Relaxed structures from a DFT study of the reaction P-O + H2 → P-H + H-O of one molecule with one P-O bond in borophosphosilicate glass with three B and two P to 14 Si (modelled as Si28B6P4O75)

They can include metastable forms, forms that only their symmetry keeps from distorting, and reference structures, such as a clean host or a free molecule. Many lattices were held, and may come from another functional. Learned potentials proposed many of the starting structures, and made any amorphous part.

A cell of the film with the gas or its products, at a minimum along the reaction's path (6 B, 2 H, 75 O, 4 P and 28 Si atoms), relaxed in r2SCAN+rVV10:
115
Lattice="11.5217 0.0742 -0.0318 0.0749 11.6752 -0.374 -0.0308 -0.3733 11.58" pbc="T T T"
O 1.896 3.359 0.222
Si 8.419 8.093 0.247
O 6.212 11.061 0.2
Si 7.074 0.696 0.334
O 4.101 7.693 0.271
O 3.656 10.422 0.292
Si 3.482 3.648 0.365
O 1.769 6.614 0.355
Si 0.208 0.747 0.454
O 3.812 5.23 0.537
O 9.087 9.534 0.473
P 3.262 6.658 0.844
O 11.056 11.284 0.792
O 8.518 0.443 1.003
O 6.376 1.952 1.105
O 9.394 5.079 1.084
Si 4.949 10.764 1.176
Si 9.518 10.914 1.167
B 1.054 3.178 1.295
O 0.329 2.035 1.426
O 3.991 2.956 1.726
O 8.183 7.376 1.685
Si 5.175 1.977 2.194
O 1.005 4.136 2.264
Si 8.742 5.961 2.275
O 5.357 9.678 2.31
O 4.586 0.484 2.361
O 3.082 6.721 2.41
O 9.383 10.797 2.768
O 7.467 5.2 2.925
O 9.932 6.249 3.322
O 5.207 5.558 3.419
O 5.673 2.526 3.641
B 6.515 5.862 3.658
Si 3.693 5.96 3.724
B 5.256 9.783 3.675
Si 1.368 4.007 3.835
O 11.306 0.493 4.138
O 2.822 4.662 4.077
Si 10.24 11.076 4.103
O 1.499 2.447 4.206
O 4.129 10.338 4.218
O 6.887 6.843 4.515
O 6.261 9.363 4.487
O 10.928 9.7 4.622
O 0.257 4.781 4.704
Si 10.473 5.811 4.774
Si 0.906 1.195 5.024
O 3.525 6.987 5.003
O 6.884 0.963 5.097
P 5.715 2.022 5.12
O 8.673 8.602 5.229
Si 3.685 11.483 5.249
O 4.413 1.187 5.279
Si 7.112 8.238 5.26
O 2.061 0.146 5.4
O 9.283 5.008 5.501
O 10.889 7.173 5.55
Si 10.229 8.646 5.636
O 9.204 -0.054 5.66
O 8.773 2.501 6.145
O 5.89 3.06 6.12
Si 8.133 1.03 6.185
O 0.21 1.77 6.36
P 4.061 6.622 6.446
O 5.222 5.742 6.456
Si 9.113 3.967 6.73
O 6.738 8.207 6.841
O 3.931 11.042 6.773
O 4.355 8.015 7.093
O 10.436 9.191 7.136
O 2.824 6.039 7.217
O 1.688 3.692 7.374
O 10.582 3.956 7.449
Si 0.312 2.885 7.507
O 7.523 0.553 7.586
O 8.001 4.559 7.709
B 5.668 8.035 7.655
H 8.873 6.99 8.002
Si 2.68 4.694 8.151
O 4.063 3.954 8.419
Si 10.213 10.092 8.429
O 5.971 10.678 8.411
O 10.883 -0.132 8.548
H 9.449 7.057 8.471
Si 4.468 -0.243 8.588
O 4.713 1.357 8.577
Si 7.421 11.411 8.587
O 8.652 10.351 8.767
O 9.346 1.845 8.903
O 0.343 2.04 8.93
O 5.761 7.886 8.984
Si 4.89 2.824 9.22
Si 7.462 4.491 9.22
P 10.618 1.239 9.268
O 6.419 3.274 9.378
O 3.526 10.963 9.37
O 2.034 5.131 9.56
O 6.73 5.858 9.663
O 11.004 9.43 9.664
O 0.453 7.228 9.842
B 6.527 7.189 9.872
B 0.594 8.581 9.918
O 8.753 4.3 10.18
O 1.81 9.115 10.209
O 7.207 0.593 10.335
Si 0.986 5.873 10.523
Si 2.681 10.412 10.624
O 4.23 2.688 10.696
O 10.742 0.945 10.777
O 11.267 4.959 10.798
O 7.048 7.859 10.944
O 9.42 6.759 11.019
Si 9.694 5.161 11.143
O 1.604 -0.078 11.472

A cell of the film with the gas or its products, at a minimum along the reaction's path (6 B, 2 H, 75 O, 4 P and 28 Si atoms), relaxed in r2SCAN+rVV10:
115
Lattice="11.5217 0.0742 -0.0318 0.0749 11.6752 -0.374 -0.0308 -0.3733 11.58" pbc="T T T"
O 3.997 5.134 -0.151
O 1.997 6.602 0.13
O 6.225 11.139 0.075
O 4.355 7.598 0.233
O 3.693 10.372 0.18
Si 7.168 0.719 0.31
Si 3.617 3.596 0.251
O 2.025 3.366 0.358
Si 0.346 0.748 0.528
P 3.506 6.465 0.536
Si 8.53 8.038 0.469
O 9.245 9.451 0.694
O 11.148 11.284 0.813
O 8.595 0.355 0.949
Si 4.958 10.841 1.042
O 6.546 1.978 1.128
Si 9.622 10.914 1.226
O 9.485 5.007 1.302
B 1.253 3.132 1.472
O 0.622 1.926 1.603
O 4.249 3.192 1.679
O 8.253 7.308 1.89
O 3.335 6.002 1.997
Si 5.28 2.041 2.136
O 4.541 0.599 2.154
O 5.415 9.775 2.159
O 1.144 4.086 2.436
Si 8.818 5.896 2.476
O 9.469 10.959 2.826
O 7.565 5.107 3.124
Si 3.809 6.012 3.546
O 10 6.237 3.506
B 5.417 9.809 3.522
O 5.755 2.466 3.619
O 5.291 5.391 3.622
B 6.58 5.743 3.84
Si 1.485 4.084 4.021
O 3.764 7.552 3.975
O 11.497 0.476 4.192
O 6.491 9.287 4.179
O 4.403 10.461 4.165
Si 10.348 11.146 4.159
O 2.81 4.976 4.301
O 1.692 2.524 4.413
O 6.916 6.731 4.716
O 10.89 9.703 4.661
H 3.329 7.919 4.788
O 0.283 4.748 4.867
Si 10.551 5.834 4.959
Si 1.075 1.196 5.102
P 5.807 2.135 5.135
O 6.99 1.102 5.205
Si 7.102 8.24 5.224
Si 3.886 11.508 5.251
O 2.247 0.149 5.442
O 4.533 1.286 5.404
O 8.663 8.546 5.454
O 9.334 0.063 5.708
O 9.359 5.091 5.744
O 10.969 7.224 5.677
Si 10.249 8.672 5.736
O 5.94 3.305 5.994
H 4.6 6.399 6.088
Si 8.242 1.092 6.28
O 8.83 2.578 6.323
O 0.277 1.67 6.431
O 2.966 8.161 6.351
O 6.291 8.385 6.612
O 4.172 10.944 6.723
Si 9.237 4.007 6.935
P 3.753 7.082 6.96
O 10.492 9.268 7.208
O 1.851 3.537 7.292
O 7.621 0.506 7.632
Si 0.438 2.805 7.553
O 10.745 3.928 7.568
O 2.859 5.967 7.554
B 6.017 7.945 7.855
O 8.154 4.595 7.963
O 4.709 7.505 8.136
Si 2.733 4.502 8.232
Si 4.677 11.348 8.192
O 4.885 1.272 8.492
O 4.16 3.849 8.5
O 6.093 10.616 8.523
Si 10.308 10.06 8.574
Si 7.525 11.397 8.649
O 11.072 -0.196 8.848
O 6.924 7.865 8.834
O 9.515 1.794 8.934
O 8.761 10.371 8.901
O 0.51 1.999 8.996
Si 4.983 2.679 9.26
O 3.565 10.905 9.269
P 10.778 1.24 9.405
Si 7.542 4.425 9.444
O 6.477 3.219 9.484
O 1.881 4.737 9.565
O 0.548 7.064 9.731
O 11.024 9.234 9.751
O 6.796 5.778 9.937
B 0.659 8.423 9.874
B 6.926 7.136 9.998
O 1.871 9.012 10.093
O 7.312 0.675 10.326
O 8.798 4.182 10.433
Si 1.019 5.724 10.488
Si 2.707 10.338 10.512
O 4.248 2.339 10.673
O 10.87 1.145 10.946
O 11.315 4.898 10.989
O 9.479 6.673 11.204
O 7.172 7.816 11.153
O 1.63 -0.157 11.37
Si 9.756 5.077 11.357

A cell of the film after the reaction (6 B, 2 H, 75 O, 4 P and 28 Si atoms), relaxed in r2SCAN+rVV10:
115
Lattice="11.5217 0.0742 -0.0318 0.0749 11.6752 -0.374 -0.0308 -0.3733 11.58" pbc="T T T"
O 4.009 5.131 -0.172
O 4.341 7.609 0.138
O 6.204 11.147 0.054
Si 3.631 3.595 0.24
O 1.998 6.568 0.167
O 3.669 10.395 0.18
Si 7.161 0.716 0.292
O 2.04 3.357 0.342
Si 8.529 8.039 0.448
Si 0.337 0.766 0.514
P 3.528 6.468 0.508
O 9.26 9.44 0.698
O 11.144 11.297 0.796
O 8.585 0.337 0.927
Si 4.945 10.853 1.032
O 6.553 1.977 1.118
Si 9.623 10.912 1.214
O 9.458 5.001 1.299
B 1.257 3.141 1.452
O 0.616 1.942 1.591
O 4.264 3.204 1.671
O 8.213 7.301 1.857
O 3.439 6.036 1.982
Si 5.29 2.05 2.13
O 5.399 9.778 2.139
O 4.546 0.61 2.155
O 1.152 4.108 2.403
Si 8.787 5.901 2.462
O 9.47 10.972 2.813
O 7.538 5.112 3.121
O 9.967 6.264 3.489
B 5.424 9.811 3.503
O 5.766 2.481 3.61
Si 3.816 6.04 3.555
O 5.286 5.411 3.712
B 6.585 5.756 3.871
Si 1.474 4.107 3.992
O 3.739 7.582 3.975
O 6.508 9.287 4.14
Si 10.352 11.157 4.145
O 11.492 0.497 4.177
O 4.423 10.462 4.165
O 2.791 5.006 4.274
O 1.683 2.549 4.391
O 10.898 9.712 4.641
O 6.964 6.749 4.723
O 0.265 4.768 4.828
H 3.31 7.941 4.795
Si 10.532 5.85 4.935
Si 1.079 1.213 5.079
P 5.821 2.137 5.124
O 7.001 1.1 5.182
Si 7.111 8.267 5.216
Si 3.89 11.518 5.234
O 2.256 0.164 5.394
O 4.545 1.292 5.389
O 8.663 8.595 5.474
O 9.342 0.063 5.702
O 9.351 5.094 5.723
O 10.953 7.235 5.66
Si 10.256 8.693 5.727
O 5.961 3.298 5.995
H 4.579 6.425 6.095
Si 8.247 1.094 6.263
O 8.841 2.578 6.299
O 0.3 1.676 6.422
O 2.934 8.175 6.356
O 6.264 8.421 6.582
O 4.15 10.96 6.713
Si 9.241 4.009 6.913
P 3.736 7.109 6.97
O 10.526 9.287 7.195
O 1.853 3.56 7.289
Si 0.445 2.815 7.541
O 10.749 3.934 7.543
O 7.616 0.517 7.614
O 2.859 5.991 7.583
B 6.01 7.976 7.83
O 8.161 4.591 7.946
O 4.7 7.552 8.131
Si 2.73 4.518 8.242
Si 4.671 11.358 8.179
O 4.885 1.281 8.476
O 4.156 3.859 8.504
O 6.088 10.623 8.5
Si 10.314 10.068 8.564
Si 7.522 11.401 8.627
O 6.936 7.867 8.786
O 11.081 -0.189 8.859
O 9.516 1.796 8.909
O 8.762 10.376 8.87
O 0.508 2.012 8.987
Si 4.987 2.685 9.25
O 3.566 10.915 9.263
P 10.778 1.252 9.395
Si 7.55 4.429 9.427
O 6.479 3.229 9.472
O 1.874 4.741 9.574
O 11.009 9.226 9.743
O 0.55 7.065 9.77
O 6.816 5.792 9.914
B 0.65 8.426 9.882
B 6.943 7.15 9.958
O 1.858 9.029 10.085
O 7.311 0.674 10.309
O 8.802 4.178 10.42
Si 1.018 5.717 10.514
Si 2.695 10.355 10.5
O 4.264 2.333 10.667
O 10.858 1.172 10.939
O 11.314 4.886 11.008
O 7.193 7.844 11.105
O 9.482 6.666 11.2
O 1.617 -0.136 11.347
Si 9.751 5.069 11.358

A cell of the film with the gas or its products, at a minimum along the reaction's path (6 B, 2 H, 75 O, 4 P and 28 Si atoms), relaxed in r2SCAN+rVV10:
115
Lattice="11.5217 0.0742 -0.0318 0.0749 11.6752 -0.374 -0.0308 -0.3733 11.58" pbc="T T T"
O 1.744 0.283 -0.006
O 1.98 3.324 0.207
Si 8.516 8.122 0.208
O 1.83 6.6 0.329
O 4.173 7.66 0.272
O 3.75 10.371 0.339
O 6.308 11.027 0.322
Si 7.136 0.68 0.423
Si 3.567 3.614 0.372
O 9.174 9.572 0.408
Si 0.287 0.72 0.482
O 3.869 5.201 0.525
P 3.32 6.629 0.831
O 11.141 11.278 0.855
O 8.604 0.458 1.054
O 9.552 5.145 1.08
O 6.441 1.921 1.225
Si 9.596 10.908 1.191
B 1.129 3.166 1.277
Si 5.012 10.731 1.255
O 0.356 2.053 1.395
O 8.366 7.453 1.677
O 4.046 2.934 1.75
Si 5.203 1.951 2.276
O 1.11 4.11 2.26
Si 8.875 6.02 2.258
O 4.612 0.454 2.415
O 3.122 6.681 2.396
O 5.376 9.645 2.401
O 7.554 5.28 2.819
O 9.447 10.731 2.789
O 5.286 5.53 3.333
O 10.028 6.245 3.355
B 6.582 5.889 3.573
Si 3.779 5.916 3.686
O 5.623 2.499 3.754
Si 1.474 3.972 3.831
B 5.239 9.715 3.763
O 11.323 0.504 4.137
O 2.938 4.606 4.064
Si 10.271 11.079 4.134
O 1.576 2.408 4.214
O 4.043 10.121 4.303
O 6.888 6.908 4.415
O 6.284 9.417 4.586
O 0.392 4.791 4.701
O 10.984 9.745 4.726
Si 10.607 5.814 4.791
H 7.309 4.304 4.875
Si 0.94 1.173 5.031
O 3.641 6.936 4.973
O 4.451 0.933 5.207
O 6.926 1.004 5.182
P 5.645 1.913 5.209
Si 7.17 8.241 5.245
O 8.738 8.571 5.17
Si 3.646 11.326 5.294
O 2.043 0.078 5.443
H 6.776 4.441 5.378
O 9.453 5.002 5.557
O 10.997 7.191 5.555
O 9.226 -0.02 5.667
Si 10.271 8.631 5.664
O 8.802 2.53 6.249
Si 8.178 1.051 6.258
O 0.238 1.781 6.349
O 5.611 2.863 6.306
O 5.322 5.675 6.434
P 4.164 6.56 6.414
Si 9.223 3.991 6.798
O 6.847 8.138 6.838
O 3.912 10.973 6.837
O 4.462 7.947 7.071
O 2.918 5.977 7.168
O 10.359 9.089 7.207
O 1.785 3.626 7.398
Si 0.395 2.846 7.536
O 10.681 3.937 7.534
B 5.769 7.981 7.645
O 7.608 0.543 7.665
O 8.118 4.641 7.756
Si 2.762 4.665 8.145
Si 4.573 11.398 8.249
O 6.013 10.661 8.425
O 10.854 -0.168 8.484
O 4.139 3.951 8.478
Si 10.218 10.057 8.465
O 4.737 1.321 8.602
Si 7.453 11.395 8.657
O 0.429 1.946 8.925
O 8.674 10.328 8.864
O 9.421 1.857 8.986
O 5.847 7.862 8.978
Si 4.969 2.79 9.224
Si 7.523 4.486 9.246
P 10.679 1.184 9.271
O 6.507 3.238 9.329
O 3.589 10.939 9.434
O 2.099 5.157 9.523
O 6.763 5.83 9.714
O 11.086 9.466 9.683
O 0.513 7.246 9.825
B 6.584 7.17 9.894
B 0.657 8.594 9.94
O 8.791 4.28 10.232
O 1.868 9.108 10.282
O 7.212 0.566 10.412
Si 1.051 5.886 10.488
O 4.359 2.656 10.728
O 11.333 4.964 10.734
Si 2.759 10.388 10.695
O 10.843 0.811 10.755
O 9.473 6.773 10.939
O 7.107 7.855 10.957
Si 9.772 5.18 11.115

A cell of the film with the gas or its products, at a minimum along the reaction's path (6 B, 2 H, 75 O, 4 P and 28 Si atoms), relaxed in r2SCAN+rVV10:
115
Lattice="11.5217 0.0742 -0.0318 0.0749 11.6752 -0.374 -0.0308 -0.3733 11.58" pbc="T T T"
O 1.748 0.308 0.052
O 1.916 3.362 0.195
Si 8.511 8.127 0.226
Si 7.096 0.634 0.344
O 1.846 6.631 0.33
O 4.211 7.64 0.285
O 6.277 10.987 0.304
Si 3.507 3.616 0.364
O 9.161 9.581 0.414
O 3.716 10.364 0.431
Si 0.276 0.74 0.499
O 3.85 5.19 0.572
P 3.329 6.635 0.848
O 11.109 11.303 0.858
O 8.555 0.459 1.018
O 6.366 1.906 1.053
O 9.524 5.152 1.105
Si 9.562 10.931 1.183
B 1.087 3.192 1.283
Si 5.017 10.724 1.303
O 0.314 2.081 1.402
O 3.973 2.872 1.711
O 8.362 7.463 1.7
Si 5.202 1.954 2.188
O 1.095 4.125 2.276
Si 8.869 6.035 2.29
O 3.111 6.711 2.408
O 4.672 0.462 2.455
O 5.398 9.673 2.477
O 9.407 10.765 2.783
O 7.548 5.329 2.911
O 5.269 5.568 3.357
O 10.036 6.231 3.374
O 5.758 2.651 3.531
B 6.546 5.992 3.578
Si 3.752 5.946 3.704
Si 1.472 3.955 3.843
B 5.29 9.845 3.842
O 11.272 0.548 4.133
O 2.923 4.625 4.071
Si 10.28 11.063 4.11
O 1.576 2.39 4.2
O 6.816 7.031 4.396
O 4.121 10.285 4.381
H 7.529 3.62 4.592
O 6.364 9.563 4.649
O 11.006 9.705 4.629
O 0.375 4.745 4.727
Si 10.608 5.792 4.81
P 6.526 2.705 4.871
Si 0.927 1.165 5.03
O 7.23 1.293 4.978
O 3.61 6.967 4.989
O 8.775 8.55 5.181
Si 7.19 8.323 5.264
O 1.937 -0.012 5.434
O 4.248 1.133 5.418
Si 3.586 11.441 5.381
O 9.434 4.997 5.584
O 11.026 7.169 5.555
Si 10.321 8.624 5.627
O 9.278 -0.099 5.715
H 4.655 1.83 5.986
O 5.761 3.028 6.084
Si 8.29 1.061 6.231
O 8.981 2.511 6.339
O 0.265 1.821 6.353
O 5.346 5.717 6.388
P 4.184 6.596 6.413
Si 9.302 4.003 6.861
O 6.876 8.174 6.854
O 3.741 10.996 6.937
O 4.49 7.983 7.067
O 2.958 6.009 7.2
O 10.465 9.117 7.152
O 1.849 3.629 7.409
Si 0.448 2.87 7.546
O 7.566 0.564 7.57
O 10.767 4.013 7.573
B 5.791 8.015 7.651
O 8.143 4.602 7.784
Si 2.805 4.687 8.157
O 5.99 10.652 8.319
Si 4.547 11.416 8.265
O 4.198 3.976 8.45
Si 10.252 10.07 8.41
O 10.887 -0.146 8.472
Si 7.44 11.369 8.548
O 4.764 1.343 8.583
O 8.682 10.319 8.723
O 0.444 1.969 8.933
O 9.431 1.855 8.985
O 5.862 7.868 8.984
Si 4.974 2.802 9.241
P 10.697 1.196 9.267
Si 7.539 4.476 9.274
O 6.516 3.233 9.38
O 2.122 5.154 9.538
O 3.676 11.001 9.557
O 6.777 5.829 9.708
O 11.082 9.47 9.654
O 0.553 7.27 9.819
B 6.591 7.168 9.898
B 0.673 8.625 9.927
O 7.205 0.488 10.333
O 8.811 4.285 10.256
O 1.873 9.165 10.273
Si 1.07 5.906 10.491
O 10.861 0.814 10.747
O 4.286 2.681 10.702
O 11.344 4.997 10.763
Si 2.775 10.418 10.757
O 9.48 6.783 10.966
O 7.105 7.841 10.973
Si 9.781 5.194 11.144

A cell of the film after the reaction (6 B, 2 H, 75 O, 4 P and 28 Si atoms), relaxed in r2SCAN+rVV10:
115
Lattice="11.5217 0.0742 -0.0318 0.0749 11.6752 -0.374 -0.0308 -0.3733 11.58" pbc="T T T"
O 1.698 0.329 0.055
O 1.863 3.397 0.167
O 4.239 7.589 0.224
Si 7.025 0.547 0.337
Si 8.496 8.075 0.285
O 6.21 10.908 0.325
Si 3.455 3.613 0.359
O 1.874 6.616 0.418
O 3.633 10.329 0.414
Si 0.23 0.764 0.519
O 9.175 9.511 0.538
O 3.863 5.151 0.658
P 3.382 6.622 0.887
O 11.069 11.329 0.891
O 8.491 0.396 0.99
O 6.285 1.828 1.019
O 9.544 5.093 1.107
Si 9.53 10.918 1.21
B 1.05 3.231 1.273
Si 4.934 10.638 1.305
O 0.282 2.114 1.407
O 3.854 2.762 1.668
O 8.273 7.349 1.712
Si 5.095 1.866 2.114
O 1.081 4.165 2.26
Si 8.827 5.931 2.301
O 3.257 6.753 2.446
O 4.606 0.383 2.463
O 5.267 9.567 2.464
O 9.339 10.867 2.813
O 7.615 5.081 2.896
O 10.026 6.229 3.341
O 5.69 2.589 3.441
H 8.06 2.647 3.507
O 5.392 5.595 3.51
Si 3.877 5.939 3.742
Si 1.497 4.038 3.823
B 5.215 9.645 3.843
O 2.984 4.624 4.006
B 6.74 5.477 3.986
Si 10.174 11.212 4.149
O 11.208 0.657 4.179
O 1.531 2.478 4.217
P 6.928 2.842 4.293
O 4.21 10.346 4.445
O 6.172 9.03 4.581
O 0.455 4.893 4.71
O 7.222 6.588 4.706
O 10.892 9.891 4.74
Si 10.653 5.895 4.775
O 6.839 4.186 4.941
Si 0.905 1.247 5.041
O 3.59 6.941 5.036
O 8.694 8.643 5.235
O 1.974 0.088 5.348
O 6.921 1.671 5.329
Si 7.197 8.037 5.335
Si 3.594 11.504 5.381
O 11.036 7.313 5.452
O 9.065 0.113 5.635
O 4.219 1.268 5.557
O 9.556 5.106 5.65
Si 10.247 8.707 5.641
H 5.159 1.387 5.748
Si 8.196 1.253 6.347
O 0.264 1.846 6.402
O 8.973 2.647 6.354
O 5.243 5.652 6.497
P 4.121 6.584 6.472
Si 9.32 4.132 6.901
O 6.867 8.065 6.94
O 3.671 11.048 6.943
O 4.467 7.965 7.114
O 10.422 9.088 7.197
O 2.875 6.035 7.263
O 1.817 3.641 7.496
O 7.474 0.64 7.626
Si 0.421 2.882 7.613
O 10.751 4.03 7.673
B 5.763 7.964 7.714
O 8.136 4.706 7.811
Si 2.786 4.702 8.215
O 5.934 10.636 8.274
O 4.187 3.97 8.44
O 10.893 -0.199 8.528
Si 10.205 10.038 8.451
Si 7.375 11.355 8.547
Si 4.429 -0.24 8.638
O 4.778 1.352 8.604
O 8.632 10.331 8.705
O 9.404 1.793 8.938
O 0.414 1.942 8.976
O 5.801 7.847 9.054
P 10.671 1.161 9.283
Si 4.966 2.817 9.256
Si 7.538 4.512 9.302
O 6.514 3.256 9.351
O 2.168 5.157 9.631
O 3.649 11.04 9.573
O 10.978 9.403 9.712
O 6.767 5.833 9.801
O 0.559 7.255 9.901
B 6.567 7.178 9.962
B 0.616 8.612 9.955
O 8.829 4.27 10.249
O 1.805 9.22 10.21
O 7.12 0.441 10.338
Si 1.096 5.899 10.575
O 4.27 2.704 10.708
Si 2.716 10.438 10.74
O 10.787 0.82 10.778
O 11.364 4.987 10.801
O 9.473 6.757 11.003
O 7.121 7.881 10.993
Si 9.793 5.169 11.165

A cell of the film with the gas or its products, at a minimum along the reaction's path (6 B, 2 H, 75 O, 4 P and 28 Si atoms), relaxed in r2SCAN+rVV10:
115
Lattice="11.6022 -0.2262 0.2442 -0.2275 11.764 -0.137 0.246 -0.1383 11.7051" pbc="T T T"
O 1.51 8.863 -0.026
Si 5.87 8.541 0.081
O 10.746 0.469 0.338
O 8.375 1.562 0.301
O 4.86 9.776 0.31
O 5.245 7.117 0.55
O 9.86 3.653 0.61
O 8.305 10.827 0.732
O 2.593 3.315 0.845
Si 10.261 5.181 0.92
O 7.227 8.741 0.934
Si 9.296 0.474 1.052
O 0.199 5.51 1.169
O 4.831 0.575 1.285
P 1.951 9.135 1.431
O 2.624 10.555 1.432
Si 4.266 10.777 1.419
B 7.937 9.761 1.494
O 4.431 4.838 1.656
O 6.951 5.568 1.82
Si 5.415 6.122 1.821
H 0.487 2.738 2.039
P 3.082 4.109 1.96
O 2.807 8.086 1.986
O 9.319 5.807 2.059
O 0.589 9.306 2.19
B 0.947 5.875 2.253
B 8.046 6.175 2.374
O 2.148 5.249 2.52
O 9.473 0.858 2.628
H 0.184 2.676 2.718
O 8.295 9.714 2.804
O 4.99 10.406 2.806
O 0.51 6.811 3.147
O 5.104 6.828 3.218
O 3.368 3.276 3.255
O 7.874 7.164 3.288
Si 0.136 8.347 3.468
Si 8.595 8.509 3.838
O 10.171 8.266 3.91
O 7.467 0.921 4.04
P 9.03 0.789 4.123
Si 4.572 10.262 4.356
O 2.974 10.441 4.409
O 5.302 2.243 4.666
O 9.452 2.194 4.712
Si 3.794 2.803 4.747
Si 4.965 7.22 4.761
O 0.867 8.91 4.766
O 9.328 11.441 4.766
O 4.991 8.825 4.934
Si 6.293 1.077 5.174
O 0.3 1.916 5.2
O 5.309 11.425 5.205
O 2.869 1.593 5.277
O 3.563 6.618 5.288
O 7.933 8.725 5.293
O 1.311 5.061 5.435
Si 1.824 9.988 5.454
O 6.23 6.684 5.649
O 3.685 4.054 5.769
Si 10.551 2.429 5.906
O 1.09 11.351 5.92
Si 1.488 1.19 6.02
O 10.697 4.04 5.987
B 11.617 5.03 6.045
Si 2.8 5.399 6.002
Si 7.447 7.554 6.297
O 11.244 6.285 6.486
O 6.949 1.517 6.577
O 8.753 6.574 6.599
O 2.545 9.209 6.664
O 10.102 1.892 7.348
P 10.105 7.04 7.265
O 10.334 8.473 7.311
O 1.416 1.791 7.517
O 2.636 5.774 7.555
O 6.958 8.159 7.698
Si 6.873 1.276 8.171
Si 3.063 9.381 8.163
O 4.501 8.713 8.377
O 5.709 0.212 8.505
O 3.092 10.964 8.484
O 8.263 0.679 8.718
O 10.07 6.338 8.68
Si 9.747 1.305 8.802
Si 5.825 7.903 8.806
O 3.62 1.802 8.882
Si 2.056 2.227 8.935
O 6.543 2.667 8.934
O 5.52 6.32 8.966
O 1.934 3.803 9.119
Si 2.205 5.381 9.062
O 1.992 8.699 9.145
Si 4.266 0.354 9.199
O 10.742 0.165 9.368
O 0.839 6.091 9.495
B 4.756 5.551 9.799
O 9.785 2.533 9.875
O 3.425 5.836 10.01
Si 11.009 6.53 10.007
O 1.282 1.493 10.147
O 6.42 8.403 10.213
Si 0.984 9.144 10.306
O 0.678 10.701 10.321
Si 6.295 3.233 10.438
O 5.282 4.461 10.398
O 11.22 8.081 10.404
Si 11.767 0.129 10.63
O 4.369 0.202 10.802
O 7.727 3.69 11.048
O 10.265 5.832 11.237
Si 9.061 2.819 11.302
O 5.684 2.108 11.419
B 5.03 0.969 11.727

A cell of the film with the gas or its products, at a minimum along the reaction's path (6 B, 2 H, 75 O, 4 P and 28 Si atoms), relaxed in r2SCAN+rVV10:
115
Lattice="11.6022 -0.2262 0.2442 -0.2275 11.764 -0.137 0.246 -0.1383 11.7051" pbc="T T T"
H 2.666 5.319 0.072
Si 5.777 8.642 0.121
O 1.247 8.838 0.247
O 10.615 0.344 0.448
O 8.312 1.644 0.444
O 4.792 9.865 0.43
O 5.12 7.219 0.555
O 9.675 3.797 0.747
Si 10.282 5.287 0.731
O 8.058 10.917 0.808
O 7.133 8.756 1.002
Si 9.176 0.488 1.156
O 2.612 3.205 1.202
O 0.13 5.553 1.2
O 4.83 0.65 1.325
P 2.927 4.637 1.255
O 2.517 10.698 1.414
O 9.284 6.304 1.481
B 7.834 9.797 1.539
Si 4.168 10.885 1.51
O 4.438 4.898 1.567
P 1.854 9.291 1.606
O 6.968 5.714 1.654
Si 5.419 6.191 1.781
B 8.072 6.385 2.116
B 0.888 6.024 2.233
O 2.776 8.308 2.18
O 2.162 5.475 2.366
O 0.557 9.531 2.445
H 2.792 2.213 2.507
O 9.47 0.833 2.718
O 8.316 9.722 2.802
O 4.783 10.515 2.944
O 0.44 6.947 3.111
O 5.131 6.77 3.237
O 7.967 7.14 3.24
O 2.893 1.689 3.34
Si 0.098 8.446 3.611
Si 8.573 8.52 3.849
O 7.503 0.82 4.146
O 10.137 8.337 4.072
P 9.067 0.719 4.222
Si 4.473 10.225 4.5
O 5.202 1.932 4.68
Si 3.609 2.248 4.651
O 9.503 2.113 4.821
O 3.472 3.856 4.849
Si 4.878 7.124 4.78
O 2.914 10.511 4.762
O 9.392 11.358 4.827
O 4.789 8.72 4.936
O 0.858 8.879 4.933
O 1.177 5.091 5.191
O 7.778 8.736 5.232
Si 6.298 0.915 5.253
O 3.527 6.421 5.308
O 0.361 1.901 5.438
O 5.423 11.217 5.36
Si 2.736 5.052 5.624
O 6.142 6.685 5.72
Si 1.73 9.959 5.721
O 2.938 1.492 5.929
B 11.532 5.027 5.942
Si 10.562 2.384 6.044
O 10.67 4 6.121
O 0.952 11.287 6.225
O 11.132 6.312 6.256
Si 7.37 7.583 6.286
Si 1.432 1.12 6.375
O 8.674 6.588 6.498
O 6.956 1.476 6.618
O 2.346 9.091 6.938
P 10.044 7.048 7.116
O 2.728 4.795 7.228
O 10.271 8.48 7.201
O 10.033 1.875 7.47
O 7.025 8.232 7.716
O 1.195 1.737 7.855
Si 6.836 1.316 8.214
O 4.559 8.73 8.32
Si 3.094 9.373 8.32
O 5.647 0.287 8.549
O 10.058 6.316 8.513
O 3.085 10.978 8.512
Si 2.245 5.138 8.726
O 0.968 6.118 8.747
Si 5.894 7.989 8.828
O 8.19 0.733 8.865
Si 9.694 1.319 8.938
O 6.486 2.741 8.904
O 5.711 6.387 9.021
O 3.504 1.818 9.055
Si 1.933 2.188 9.214
Si 4.216 0.382 9.263
O 10.668 0.157 9.495
O 1.814 3.773 9.471
O 3.458 5.87 9.497
O 2.281 8.737 9.547
B 4.794 5.58 9.612
Si 11.204 6.407 9.672
O 9.762 2.542 10.019
O 5.17 4.491 10.333
O 11.386 7.894 10.267
O 6.364 8.56 10.257
O 1.22 1.404 10.432
Si 6.221 3.277 10.414
Si 1.005 9.077 10.446
O 0.553 10.597 10.375
Si 11.671 0.044 10.765
O 4.363 0.179 10.858
O 10.708 5.487 10.876
O 7.641 3.724 11.049
O 5.599 2.155 11.388
Si 8.972 2.88 11.402
B 5.01 0.993 11.754
